Relaxed structures from a DFT study of BuOH adsorbed on TiN(111), with a full layer of NH in the places of the next N

They can include metastable forms and reference structures, such as a clean host or a free molecule. Learned potentials proposed many of the starting structures, and made any amorphous part.

A slab (C4H22N48O13Ti48), relaxed in r2SCAN+rVV10 with the first 48 atoms held:
135
Lattice="10.3475 0 0 -5.1737 8.9612 0 0 0 31" pbc="T T F"
O 1.725 0 5
O 6.898 0 5
O -0.862 1.494 5
O 4.311 1.494 5
O 1.725 2.987 5
O 6.898 2.987 5
O -0.862 4.481 5
O 4.311 4.481 5
O -3.449 5.974 5
O 1.725 5.974 5
O -0.862 7.468 5
O 4.311 7.468 5
Ti 3.449 0 5.95
Ti 8.623 0 5.95
Ti 0.862 1.494 5.95
Ti 6.036 1.494 5.95
Ti -1.725 2.987 5.95
Ti 3.449 2.987 5.95
Ti 0.862 4.481 5.95
Ti 6.036 4.481 5.95
Ti -1.725 5.974 5.95
Ti 3.449 5.974 5.95
Ti -4.311 7.468 5.95
Ti 0.862 7.468 5.95
N 0 0 7.17
N 5.174 0 7.17
N 2.587 1.494 7.17
N 7.761 1.494 7.17
N 0 2.987 7.17
N 5.174 2.987 7.17
N -2.587 4.481 7.17
N 2.587 4.481 7.17
N 0 5.974 7.17
N 5.174 5.974 7.17
N -2.587 7.468 7.17
N 2.587 7.468 7.17
Ti 1.725 0 8.389
Ti 6.898 0 8.389
Ti -0.862 1.494 8.389
Ti 4.311 1.494 8.389
Ti 1.725 2.987 8.389
Ti 6.898 2.987 8.389
Ti -0.862 4.481 8.389
Ti 4.311 4.481 8.389
Ti -3.449 5.974 8.389
Ti 1.725 5.974 8.389
Ti -0.862 7.468 8.389
Ti 4.311 7.468 8.389
N 3.45 0 9.611
N 8.623 0.001 9.609
N 0.862 1.494 9.61
N 6.035 1.493 9.611
N -1.725 2.989 9.611
N 3.449 2.987 9.611
N 0.862 4.481 9.611
N 6.036 4.48 9.611
N -1.725 5.975 9.612
N 3.449 5.974 9.609
N -4.311 7.468 9.61
N 0.862 7.468 9.611
Ti -0.002 0.004 10.83
Ti 5.17 0 10.841
Ti 2.584 1.496 10.834
Ti 7.76 1.494 10.832
Ti 0.003 2.987 10.833
Ti 5.175 2.986 10.835
Ti 2.588 4.482 10.831
Ti 7.759 4.482 10.839
Ti -0.003 5.976 10.84
Ti 5.172 5.974 10.832
Ti -2.586 7.469 10.839
Ti 2.594 7.468 10.832
N 1.726 0.004 12.048
N 6.9 0.001 12.049
N 1.727 5.974 12.047
N 4.311 7.468 12.048
N -0.861 1.493 12.05
N 4.311 1.494 12.053
N 1.725 2.986 12.051
N 6.898 2.987 12.052
N -0.864 4.483 12.053
N 4.312 4.481 12.051
N -3.447 5.972 12.052
N -0.866 7.468 12.062
Ti 3.46 0.007 13.296
Ti 8.624 0.001 13.283
Ti 0.865 1.489 13.288
Ti 6.044 1.504 13.287
Ti -1.719 2.991 13.28
Ti 3.451 2.987 13.282
Ti 0.866 4.478 13.28
Ti 6.037 4.489 13.29
Ti -1.718 5.984 13.309
Ti 3.445 5.976 13.285
Ti 0.867 7.475 13.277
Ti 6.028 7.468 13.255
N -2.586 4.481 14.35
N 5.184 0.007 14.353
N 2.587 1.493 14.362
N 7.764 1.494 14.356
N 0.001 2.986 14.355
N 5.176 2.99 14.357
N 2.586 4.481 14.355
N 0.01 5.968 14.35
N 5.176 5.978 14.354
N -2.581 7.472 14.374
N 2.586 7.467 14.356
N -5.169 8.956 14.355
H -2.918 7.54 15.329
H 5.22 0.008 15.368
H 2.587 1.491 15.377
H 7.764 1.478 15.37
H -0.002 2.97 15.37
H 5.151 2.972 15.372
H -2.569 4.448 15.361
H 2.576 4.47 15.37
H 0.097 5.945 15.362
H 5.127 5.973 15.368
H 2.547 7.461 15.37
H 5.14 8.947 15.37
H -1.154 7.357 15.993
H -3.164 5.895 16.784
O -0.778 7.352 16.891
H 7.188 3.297 16.975
H -1.021 4.678 16.993
C -2.606 5.925 17.73
H -2.535 8.084 17.729
C -1.721 4.688 17.835
C -1.838 7.237 17.828
H 8.476 2.516 17.892
C 7.823 3.392 17.861
H -3.358 5.913 18.529
H 7.169 3.352 18.735
H -1.106 4.761 18.739
H -1.37 7.318 18.813

A slab (C4H22N48O13Ti48), relaxed in r2SCAN+rVV10 with the first 48 atoms held:
135
Lattice="10.3475 0 0 -5.1737 8.9612 0 0 0 31" pbc="T T F"
O 1.725 0 5
O 6.898 0 5
O -0.862 1.494 5
O 4.311 1.494 5
O 1.725 2.987 5
O 6.898 2.987 5
O -0.862 4.481 5
O 4.311 4.481 5
O -3.449 5.974 5
O 1.725 5.974 5
O -0.862 7.468 5
O 4.311 7.468 5
Ti 3.449 0 5.95
Ti 8.623 0 5.95
Ti 0.862 1.494 5.95
Ti 6.036 1.494 5.95
Ti -1.725 2.987 5.95
Ti 3.449 2.987 5.95
Ti 0.862 4.481 5.95
Ti 6.036 4.481 5.95
Ti -1.725 5.974 5.95
Ti 3.449 5.974 5.95
Ti -4.311 7.468 5.95
Ti 0.862 7.468 5.95
N 0 0 7.17
N 5.174 0 7.17
N 2.587 1.494 7.17
N 7.761 1.494 7.17
N 0 2.987 7.17
N 5.174 2.987 7.17
N -2.587 4.481 7.17
N 2.587 4.481 7.17
N 0 5.974 7.17
N 5.174 5.974 7.17
N -2.587 7.468 7.17
N 2.587 7.468 7.17
Ti 1.725 0 8.389
Ti 6.898 0 8.389
Ti -0.862 1.494 8.389
Ti 4.311 1.494 8.389
Ti 1.725 2.987 8.389
Ti 6.898 2.987 8.389
Ti -0.862 4.481 8.389
Ti 4.311 4.481 8.389
Ti -3.449 5.974 8.389
Ti 1.725 5.974 8.389
Ti -0.862 7.468 8.389
Ti 4.311 7.468 8.389
N 3.449 0 9.613
N 8.623 0.001 9.61
N 0.863 1.493 9.611
N 6.036 1.493 9.612
N -1.724 2.987 9.61
N 3.449 2.986 9.611
N 0.862 4.481 9.609
N 6.036 4.481 9.609
N -1.724 5.975 9.611
N 3.449 5.975 9.609
N -4.311 7.468 9.611
N 0.862 7.469 9.612
Ti 0.003 0.001 10.837
Ti 5.174 0.001 10.84
Ti 2.587 1.492 10.84
Ti 7.762 1.493 10.833
Ti 0 2.992 10.833
Ti 5.175 2.989 10.834
Ti 2.587 4.484 10.83
Ti 7.76 4.478 10.831
Ti 0.001 5.974 10.836
Ti 5.172 5.97 10.83
Ti -2.585 7.472 10.841
Ti 2.589 7.47 10.832
N 1.724 2.989 12.048
N 4.312 4.482 12.049
N 1.726 5.974 12.05
N 6.897 5.972 12.045
N 4.31 7.468 12.048
N 1.729 0.001 12.061
N 6.9 0.001 12.051
N -0.862 1.495 12.05
N 4.311 1.49 12.056
N 6.899 2.988 12.05
N -0.861 4.48 12.05
N -0.863 7.472 12.057
Ti 3.449 0.003 13.321
Ti 8.618 0.006 13.285
Ti 0.861 1.491 13.284
Ti 6.038 1.505 13.282
Ti -1.718 2.991 13.284
Ti 3.458 2.995 13.268
Ti 0.871 4.475 13.286
Ti 6.042 4.492 13.287
Ti -1.713 5.971 13.273
Ti 3.451 5.979 13.283
Ti 0.863 7.472 13.284
Ti 6.029 7.474 13.276
N 0.004 5.973 14.349
N 5.178 0.003 14.362
N 2.588 1.499 14.366
N 7.761 1.496 14.357
N 0.004 2.986 14.359
N 5.175 2.991 14.354
N -2.586 4.487 14.355
N 2.589 4.478 14.356
N 5.177 5.978 14.357
N -2.593 7.459 14.352
N 2.586 7.468 14.357
N 5.168 8.96 14.354
H -2.648 7.217 15.335
H 5.222 0.028 15.375
H 7.767 1.489 15.371
H 2.57 1.7 15.361
H 0.003 2.947 15.373
H 5.168 2.994 15.368
H 2.592 4.481 15.371
H 7.746 4.45 15.368
H 0.046 5.954 15.361
H 5.162 5.991 15.372
H 2.591 7.461 15.371
H 5.126 8.949 15.368
H -3.143 8.921 16.006
H -1.001 7.49 16.585
H -1.022 4.912 16.862
O -3.376 8.911 16.948
H -3.082 6.296 17.307
H 3.643 0.78 17.432
C -1.393 7.593 17.605
C -2.177 8.896 17.713
C -1.399 5.07 17.877
C -2.209 6.357 17.967
H -1.998 4.197 18.143
H -0.52 7.667 18.265
H -0.536 5.098 18.547
H 2.684 0.093 18.749
H -2.61 6.475 18.98

A slab (C4H22N48O13Ti48), relaxed in r2SCAN+rVV10 with the first 48 atoms held:
135
Lattice="10.3475 0 0 -5.1737 8.9612 0 0 0 31" pbc="T T F"
O 1.725 0 5
O 6.898 0 5
O -0.862 1.494 5
O 4.311 1.494 5
O 1.725 2.987 5
O 6.898 2.987 5
O -0.862 4.481 5
O 4.311 4.481 5
O -3.449 5.974 5
O 1.725 5.974 5
O -0.862 7.468 5
O 4.311 7.468 5
Ti 3.449 0 5.95
Ti 8.623 0 5.95
Ti 0.862 1.494 5.95
Ti 6.036 1.494 5.95
Ti -1.725 2.987 5.95
Ti 3.449 2.987 5.95
Ti 0.862 4.481 5.95
Ti 6.036 4.481 5.95
Ti -1.725 5.974 5.95
Ti 3.449 5.974 5.95
Ti -4.311 7.468 5.95
Ti 0.862 7.468 5.95
N 0 0 7.17
N 5.174 0 7.17
N 2.587 1.494 7.17
N 7.761 1.494 7.17
N 0 2.987 7.17
N 5.174 2.987 7.17
N -2.587 4.481 7.17
N 2.587 4.481 7.17
N 0 5.974 7.17
N 5.174 5.974 7.17
N -2.587 7.468 7.17
N 2.587 7.468 7.17
Ti 1.725 0 8.389
Ti 6.898 0 8.389
Ti -0.862 1.494 8.389
Ti 4.311 1.494 8.389
Ti 1.725 2.987 8.389
Ti 6.898 2.987 8.389
Ti -0.862 4.481 8.389
Ti 4.311 4.481 8.389
Ti -3.449 5.974 8.389
Ti 1.725 5.974 8.389
Ti -0.862 7.468 8.389
Ti 4.311 7.468 8.389
N 3.448 -0.001 9.611
N 8.623 0.001 9.611
N 0.862 1.493 9.612
N 6.036 1.495 9.611
N -1.725 2.987 9.611
N 3.45 2.987 9.61
N 0.862 4.481 9.609
N 6.036 4.481 9.612
N -1.725 5.974 9.611
N 3.45 5.975 9.611
N -4.311 7.467 9.612
N 0.862 7.468 9.609
Ti 5.175 0.001 10.832
Ti 10.346 0 10.838
Ti 2.59 1.495 10.834
Ti 7.762 1.495 10.835
Ti 0 2.989 10.832
Ti 5.171 2.986 10.835
Ti 2.585 4.478 10.83
Ti 7.757 4.482 10.84
Ti 0.006 5.975 10.832
Ti 5.175 5.975 10.839
Ti -2.589 7.467 10.84
Ti 2.586 7.47 10.832
N -0.861 4.48 12.049
N 4.313 4.477 12.048
N 1.724 5.974 12.048
N -0.86 7.468 12.047
N 6.899 0 12.051
N -0.863 1.494 12.052
N 4.312 1.495 12.052
N 1.726 2.988 12.05
N 6.898 2.987 12.052
N 6.894 5.974 12.062
N 4.314 7.47 12.052
N -3.451 8.959 12.053
Ti 3.453 0.009 13.28
Ti 0.868 1.496 13.28
Ti 6.038 1.5 13.283
Ti -1.716 2.985 13.286
Ti 3.452 2.998 13.288
Ti 0.863 4.486 13.284
Ti 6.046 4.481 13.296
Ti -1.719 5.975 13.277
Ti 3.441 5.98 13.255
Ti -4.304 7.466 13.307
Ti 0.858 7.472 13.284
Ti 3.45 8.959 13.291
N 0.002 0 14.35
N 5.174 0 14.356
N 2.587 1.496 14.356
N 7.763 1.492 14.357
N 0.003 2.988 14.356
N 5.174 2.989 14.362
N -2.577 4.474 14.352
N 2.591 4.487 14.355
N 0 5.975 14.356
N 5.179 5.969 14.373
N -2.576 7.475 14.351
N 2.589 7.464 14.354
H 4.841 5.892 15.326
H 0.02 0.013 15.362
H 2.582 1.492 15.37
H 7.741 1.492 15.371
H 0.003 2.984 15.37
H 5.175 2.974 15.376
H -2.538 4.453 15.367
H 2.554 4.478 15.37
H -0.039 5.963 15.37
H -2.493 7.477 15.363
H 2.541 7.451 15.368
H -0.009 8.953 15.37
H 6.609 6.048 15.985
H 4.6 7.524 16.77
O -3.372 6.047 16.886
H -0.538 1.16 16.979
H -3.593 8.713 17.002
H 5.202 5.32 17.693
C 5.151 7.48 17.719
C 5.905 6.159 17.811
C -4.298 8.706 17.839
C 0.089 1.05 17.87
H 0.751 1.917 17.914
H 4.394 7.494 18.514
H -0.573 1.091 18.739
H -3.69 8.619 18.746
H 6.36 6.062 18.8

A slab (C4H22N48O13Ti48), relaxed in r2SCAN+rVV10 with the first 48 atoms held:
135
Lattice="10.3475 0 0 -5.1737 8.9612 0 0 0 31" pbc="T T F"
O 1.725 0 5
O 6.898 0 5
O -0.862 1.494 5
O 4.311 1.494 5
O 1.725 2.987 5
O 6.898 2.987 5
O -0.862 4.481 5
O 4.311 4.481 5
O -3.449 5.974 5
O 1.725 5.974 5
O -0.862 7.468 5
O 4.311 7.468 5
Ti 3.449 0 5.95
Ti 8.623 0 5.95
Ti 0.862 1.494 5.95
Ti 6.036 1.494 5.95
Ti -1.725 2.987 5.95
Ti 3.449 2.987 5.95
Ti 0.862 4.481 5.95
Ti 6.036 4.481 5.95
Ti -1.725 5.974 5.95
Ti 3.449 5.974 5.95
Ti -4.311 7.468 5.95
Ti 0.862 7.468 5.95
N 0 0 7.17
N 5.174 0 7.17
N 2.587 1.494 7.17
N 7.761 1.494 7.17
N 0 2.987 7.17
N 5.174 2.987 7.17
N -2.587 4.481 7.17
N 2.587 4.481 7.17
N 0 5.974 7.17
N 5.174 5.974 7.17
N -2.587 7.468 7.17
N 2.587 7.468 7.17
Ti 1.725 0 8.389
Ti 6.898 0 8.389
Ti -0.862 1.494 8.389
Ti 4.311 1.494 8.389
Ti 1.725 2.987 8.389
Ti 6.898 2.987 8.389
Ti -0.862 4.481 8.389
Ti 4.311 4.481 8.389
Ti -3.449 5.974 8.389
Ti 1.725 5.974 8.389
Ti -0.862 7.468 8.389
Ti 4.311 7.468 8.389
N 3.45 0 9.609
N 8.623 0 9.613
N 0.861 1.493 9.611
N 6.037 1.494 9.612
N -1.725 2.987 9.612
N 3.45 2.988 9.609
N 0.862 4.481 9.609
N 6.036 4.481 9.61
N -1.725 5.974 9.61
N 3.449 5.975 9.611
N -4.312 7.468 9.611
N 0.863 7.468 9.611
Ti 5.173 0 10.833
Ti 10.346 0 10.84
Ti 2.592 1.494 10.829
Ti 7.763 1.494 10.842
Ti 0 2.99 10.836
Ti 5.174 2.99 10.832
Ti -2.589 4.483 10.835
Ti 2.585 4.478 10.83
Ti -0.001 5.973 10.831
Ti 5.174 5.977 10.837
Ti -2.583 7.47 10.832
Ti 2.589 7.47 10.84
N 1.728 -0.001 12.046
N 1.727 2.989 12.047
N 4.312 4.48 12.049
N 1.724 5.973 12.046
N -0.864 7.468 12.05
N 6.903 0.001 12.056
N 4.311 1.494 12.05
N 9.482 1.492 12.058
N 6.898 2.989 12.052
N -0.862 4.481 12.052
N -3.448 5.974 12.05
N 4.311 7.472 12.061
Ti 3.442 0.005 13.288
Ti 8.629 0.001 13.324
Ti 0.865 1.505 13.263
Ti 6.033 1.495 13.28
Ti -1.716 2.993 13.293
Ti 3.448 2.993 13.283
Ti 0.868 4.496 13.284
Ti 6.04 4.477 13.284
Ti -1.723 5.979 13.284
Ti 3.457 5.975 13.278
Ti 0.858 7.478 13.271
Ti 6.039 7.46 13.28
N 0.006 2.991 14.349
N 5.171 0.001 14.353
N 2.58 1.494 14.356
N 7.757 1.498 14.356
N 5.174 2.986 14.356
N -2.587 4.481 14.358
N 2.587 4.484 14.357
N 0.004 5.979 14.356
N 5.176 5.969 14.357
N -2.59 7.47 14.359
N 2.58 7.462 14.359
N -5.164 8.96 14.361
H 0.244 0.08 15.345
H 2.586 1.499 15.371
H 7.696 1.526 15.366
H 0.064 3.002 15.361
H 5.154 2.983 15.371
H 2.598 4.487 15.372
H 7.73 4.489 15.372
H 5.173 5.93 15.371
H -0.012 5.976 15.37
H 2.44 7.312 15.353
H -2.602 7.449 15.374
H -0.02 8.948 15.367
H 4.144 7.873 16.08
H 9.478 1.426 16.527
H -1.122 3.941 16.949
H 2.326 8.881 16.947
O 4.082 7.769 17.043
H 7.309 2.363 17.345
C 9.119 1.212 17.541
C 3.256 8.816 17.534
C 8.197 2.34 17.991
C -1.469 3.702 17.959
H -0.346 1.162 18.189
H -2.145 4.499 18.275
H -0.598 3.721 18.619
H 2.976 8.532 18.552
H 7.828 2.133 19.001

A slab (C4H22N48O13Ti48), relaxed in rev-vdW-DF2 with the first 48 atoms held:
135
Lattice="10.362 0 0 -5.181 8.9737 0 0 0 31.0434" pbc="T T F"
O 1.727 0 5.007
O 6.908 0 5.007
O -0.863 1.496 5.007
O 4.317 1.496 5.007
O 1.727 2.991 5.007
O 6.908 2.991 5.007
O -0.863 4.487 5.007
O 4.317 4.487 5.007
O -3.454 5.982 5.007
O 1.727 5.982 5.007
O -0.863 7.479 5.007
O 4.317 7.479 5.007
Ti 3.454 0 5.958
Ti 8.635 0 5.958
Ti 0.863 1.496 5.958
Ti 6.045 1.496 5.958
Ti -1.727 2.991 5.958
Ti 3.454 2.991 5.958
Ti 0.863 4.487 5.958
Ti 6.045 4.487 5.958
Ti -1.727 5.982 5.958
Ti 3.454 5.982 5.958
Ti -4.317 7.479 5.958
Ti 0.863 7.479 5.958
N 0 0 7.18
N 5.181 0 7.18
N 2.591 1.496 7.18
N 7.772 1.496 7.18
N 0 2.991 7.18
N 5.181 2.991 7.18
N -2.591 4.487 7.18
N 2.591 4.487 7.18
N 0 5.982 7.18
N 5.181 5.982 7.18
N -2.591 7.479 7.18
N 2.591 7.479 7.18
Ti 1.727 0 8.401
Ti 6.908 0 8.401
Ti -0.863 1.496 8.401
Ti 4.317 1.496 8.401
Ti 1.727 2.991 8.401
Ti 6.908 2.991 8.401
Ti -0.863 4.487 8.401
Ti 4.317 4.487 8.401
Ti -3.454 5.982 8.401
Ti 1.727 5.982 8.401
Ti -0.863 7.479 8.401
Ti 4.317 7.479 8.401
N 3.455 0 9.625
N 8.635 0.001 9.622
N 0.864 1.496 9.623
N 6.044 1.496 9.624
N -1.727 2.993 9.624
N 3.454 2.991 9.624
N 0.863 4.488 9.624
N 6.045 4.487 9.624
N -1.727 5.984 9.625
N 3.454 5.983 9.622
N -4.317 7.478 9.623
N 0.863 7.479 9.624
Ti -0.001 0.005 10.845
Ti 2.588 1.498 10.85
Ti 7.772 1.496 10.848
Ti 0.003 2.991 10.849
Ti 2.592 4.488 10.847
Ti 5.179 5.982 10.847
Ti 2.597 7.479 10.848
Ti 5.178 0.001 10.857
Ti 5.182 2.991 10.851
Ti -2.592 4.489 10.854
Ti -0.002 5.985 10.856
Ti -2.589 7.48 10.855
N 1.729 0.004 12.064
N 6.909 0.001 12.065
N -0.862 1.496 12.066
N 4.317 1.496 12.069
N 1.728 2.99 12.067
N 6.908 2.992 12.068
N -0.865 4.49 12.069
N 4.318 4.487 12.067
N -3.451 5.981 12.068
N 1.729 5.982 12.063
N -0.868 7.479 12.078
N 4.317 7.479 12.064
Ti 3.464 0.006 13.313
Ti 8.635 0.001 13.297
Ti 0.866 1.49 13.302
Ti 6.052 1.505 13.302
Ti -1.722 2.995 13.296
Ti 3.456 2.99 13.297
Ti 0.867 4.484 13.294
Ti 6.044 4.495 13.304
Ti -1.721 5.992 13.326
Ti 3.449 5.983 13.299
Ti 0.868 7.484 13.292
Ti 6.034 7.478 13.269
N 5.192 0.007 14.379
N 2.59 1.494 14.389
N 7.775 1.496 14.381
N 0.001 2.99 14.381
N 5.183 2.994 14.383
N -2.59 4.488 14.376
N 2.59 4.487 14.381
N 0.011 5.975 14.375
N 5.183 5.987 14.38
N -2.583 7.482 14.401
N 2.59 7.478 14.382
N -5.176 8.968 14.381
H 5.228 0.006 15.404
H 2.589 1.497 15.413
H 7.776 1.481 15.405
H 0.002 2.977 15.405
H 5.16 2.979 15.407
H 2.581 4.478 15.405
H 7.782 4.457 15.397
H 0.091 5.957 15.396
H 5.135 5.983 15.403
H -2.937 7.55 15.359
H 2.555 7.472 15.405
H 5.147 8.961 15.405
H -1.183 7.362 16.052
H -3.188 5.9 16.883
O -0.783 7.339 16.951
H 7.153 3.293 17.054
H -1.04 4.646 17.104
C -2.619 5.925 17.832
H -2.521 8.092 17.84
C -1.757 4.667 17.943
C -1.828 7.23 17.917
H 8.422 2.488 18
C 7.779 3.38 17.957
H -3.373 5.933 18.641
H 7.105 3.35 18.827
H -1.146 4.727 18.861
H -1.33 7.3 18.898

A slab (C4H22N48O13Ti48), relaxed in vdW-DF2 with the first 48 atoms held:
135
Lattice="10.6041 0 0 -5.3021 9.1834 0 0 0 31.7688" pbc="T T F"
O 1.768 0 5.124
O 7.069 0 5.124
O -0.883 1.531 5.124
O 4.418 1.531 5.124
O 1.768 3.061 5.124
O 7.069 3.061 5.124
O -0.883 4.592 5.124
O 4.418 4.592 5.124
O -3.535 6.122 5.124
O 1.768 6.122 5.124
O -0.883 7.653 5.124
O 4.418 7.653 5.124
Ti 3.534 0 6.098
Ti 8.837 0 6.098
Ti 0.883 1.531 6.098
Ti 6.186 1.531 6.098
Ti -1.768 3.061 6.098
Ti 3.534 3.061 6.098
Ti 0.883 4.592 6.098
Ti 6.186 4.592 6.098
Ti -1.768 6.122 6.098
Ti 3.534 6.122 6.098
Ti -4.418 7.653 6.098
Ti 0.883 7.653 6.098
N 0 0 7.348
N 5.302 0 7.348
N 2.651 1.531 7.348
N 7.953 1.531 7.348
N 0 3.061 7.348
N 5.302 3.061 7.348
N -2.651 4.592 7.348
N 2.651 4.592 7.348
N 0 6.122 7.348
N 5.302 6.122 7.348
N -2.651 7.653 7.348
N 2.651 7.653 7.348
Ti 1.768 0 8.597
Ti 7.069 0 8.597
Ti -0.883 1.531 8.597
Ti 4.418 1.531 8.597
Ti 1.768 3.061 8.597
Ti 7.069 3.061 8.597
Ti -0.883 4.592 8.597
Ti 4.418 4.592 8.597
Ti -3.535 6.122 8.597
Ti 1.768 6.122 8.597
Ti -0.883 7.653 8.597
Ti 4.418 7.653 8.597
N 3.535 0 9.848
N 8.837 0.001 9.845
N 0.884 1.531 9.847
N 6.185 1.531 9.847
N -1.767 3.063 9.848
N 3.534 3.061 9.848
N 0.883 4.593 9.848
N 6.186 4.592 9.847
N -1.767 6.123 9.849
N 3.534 6.122 9.846
N -4.418 7.653 9.847
N 0.883 7.654 9.848
Ti -0.001 0.005 11.098
Ti 5.298 0.002 11.108
Ti 2.649 1.531 11.104
Ti 7.953 1.53 11.1
Ti 0.004 3.062 11.102
Ti 5.304 3.062 11.102
Ti -2.653 4.594 11.106
Ti 2.653 4.594 11.1
Ti -0.002 6.124 11.108
Ti 5.3 6.122 11.098
Ti -2.649 7.655 11.107
Ti 2.659 7.654 11.1
N 1.769 0.003 12.345
N 7.071 0.001 12.343
N -0.883 1.53 12.345
N 4.417 1.53 12.348
N 1.768 3.061 12.346
N 7.069 3.061 12.345
N -0.884 4.593 12.348
N 4.418 4.592 12.345
N -3.533 6.121 12.345
N 1.77 6.122 12.342
N 4.417 7.653 12.343
N -0.887 7.654 12.356
Ti 3.545 0.003 13.633
Ti 8.837 0.003 13.616
Ti 0.886 1.525 13.618
Ti 6.192 1.542 13.614
Ti -1.763 3.066 13.611
Ti 3.536 3.061 13.611
Ti 0.886 4.589 13.613
Ti 6.184 4.6 13.616
Ti -1.759 6.129 13.635
Ti 3.53 6.124 13.618
Ti 0.889 7.659 13.604
Ti 6.178 7.654 13.586
N 5.311 0.005 14.695
N 2.65 1.53 14.702
N 7.954 1.531 14.694
N 0.001 3.059 14.694
N 5.304 3.064 14.695
N -2.652 4.593 14.689
N 2.65 4.592 14.695
N 0.01 6.116 14.687
N 5.303 6.124 14.693
N -2.651 7.653 14.709
N 2.65 7.653 14.695
N -5.301 9.18 14.694
H 5.37 0.026 15.713
H 2.648 1.539 15.721
H 7.957 1.519 15.714
H 0.001 3.049 15.714
H 5.291 3.056 15.714
H 2.645 4.587 15.715
H 7.94 4.572 15.706
H 0.084 6.114 15.703
H 5.282 6.126 15.712
H -2.875 7.676 15.703
H 2.62 7.65 15.715
H 5.287 9.168 15.713
H -1.104 7.596 16.62
H -0.756 4.742 17.42
H 7.755 3.274 17.453
H -2.956 5.919 17.455
O -0.637 7.513 17.471
H 9.142 2.486 18.207
C 8.452 3.329 18.295
C -1.392 4.671 18.308
C -2.333 5.893 18.36
C -1.611 7.242 18.518
H -2.344 8.057 18.566
H 7.873 3.195 19.212
H -0.72 4.701 19.173
H -3.025 5.788 19.206
H -1.033 7.254 19.444
